Relaxed point defects in Ag3Sn (Pmmn)

Each is one defect in a periodic cell, named by the atoms that it adds and removes. Nearby atoms may have rearranged, and its site needn't be the most stable one. Unless it was free, the lattice is the bulk crystal's, which may come from another functional.

Ru in place of one Ag atom (Ag35RuSn12), relaxed in r2SCAN:
48
Lattice="-4.8015 -6.0046 -5.2186 -4.8015 -6.0046 5.2186 -14.4044 0 0" pbc="T T T"
Sn -18.023 -7.382 -3.984
Ag -15.574 -5.991 -3.486
Ag -10.805 -5.986 -3.488
Ag -6.039 -5.963 -3.457
Ag -13.194 -9.037 -1.79
Ag -13.194 -5.959 -1.787
Ag -8.427 -5.987 -1.758
Ag -13.23 -3.002 -1.766
Ag -8.377 -3.03 -1.76
Ag -3.584 -2.941 -1.792
Ag -18.009 -9.082 -1.728
Ag -8.416 -9.033 -1.736
Ru -17.991 -5.956 -1.621
Ag -20.43 -7.538 -0.96
Ag -15.566 -7.543 -0.977
Sn -20.429 -10.54 -0.895
Sn -15.59 -10.522 -0.884
Sn -10.798 -10.513 -0.893
Ag -10.82 -7.5 -0.934
Sn -15.75 -4.574 -0.949
Sn -5.825 -4.579 -0.93
Sn -10.819 -4.475 -0.899
Ag -10.843 -1.516 -0.87
Ag -6.005 -1.515 -0.893
Ag -15.56 -1.532 -0.817
Sn -17.998 -7.401 0.7
Sn -13.221 -7.5 0.834
Sn -8.386 -7.498 0.828
Ag -18.008 -10.489 0.872
Ag -13.206 -10.5 0.906
Ag -13.255 -4.489 0.863
Ag -8.339 -4.531 0.869
Sn -8.42 -1.502 0.889
Sn -3.591 -1.5 0.91
Ag -8.398 -10.474 0.972
Ag -3.606 -4.48 0.988
Ag -10.801 -6.013 1.735
Ag -15.61 -3.039 1.742
Ag -10.804 -3.044 1.727
Ag -6.008 -2.997 1.739
Ag -20.356 -8.955 1.76
Ag -15.635 -8.967 1.751
Ag -10.819 -8.966 1.756
Ag -15.603 -6.039 1.775
Ag -6.003 -6.046 1.802
Ag -13.186 -6.032 3.44
Ag -18.014 -6.051 3.516
Ag -8.414 -6.017 3.462

Ru in place of one Sn atom (Ag36RuSn11, net moment 1.7 μB), relaxed in r2SCAN:
48
Lattice="-4.8015 -6.0046 -5.2186 -4.8015 -6.0046 5.2186 -14.4044 0 0" pbc="T T T"
Ag -15.609 -5.982 -3.459
Ag -10.807 -6.012 -3.46
Ag -6.001 -6.002 -3.473
Ag -18.009 -9.004 -1.756
Ag -13.203 -9.039 -1.774
Ag -18.006 -5.972 -1.774
Ag -13.201 -6.007 -1.756
Ag -13.216 -3.006 -1.757
Ag -8.403 -3.01 -1.765
Ag -3.582 -2.941 -1.828
Ag -8.399 -8.984 -1.698
Ag -8.406 -6.027 -1.698
Sn -20.417 -10.463 -0.85
Sn -15.595 -10.521 -0.88
Sn -10.8 -10.478 -0.883
Ag -15.605 -7.506 -0.929
Ag -10.766 -7.517 -0.873
Ag -6.039 -7.495 -0.873
Sn -15.614 -4.49 -0.88
Sn -10.793 -4.549 -0.85
Sn -6.005 -4.534 -0.883
Ag -10.803 -1.501 -0.889
Ag -5.999 -1.532 -0.914
Ag -1.203 -1.471 -0.914
Ru -8.403 -7.506 0.844
Ag -18.007 -10.507 0.917
Ag -13.198 -10.527 0.908
Ag -8.403 -10.406 0.895
Sn -17.992 -7.5 0.87
Sn -13.218 -7.511 0.87
Ag -8.402 -4.605 0.895
Ag -13.202 -4.505 0.917
Ag -3.607 -4.485 0.908
Sn -13.206 -1.474 0.889
Sn -8.4 -1.528 0.889
Sn -3.601 -1.501 0.928
Ag -10.768 -8.981 1.742
Ag -20.433 -8.937 1.741
Ag -10.776 -6.075 1.741
Ag -6.037 -6.03 1.742
Ag -6.002 -3.005 1.746
Ag -15.601 -9.012 1.774
Ag -15.608 -5.999 1.774
Ag -15.601 -2.995 1.759
Ag -10.799 -3.025 1.759
Ag -8.422 -6.065 3.39
Ag -18.005 -5.997 3.454
Ag -13.192 -6.001 3.462
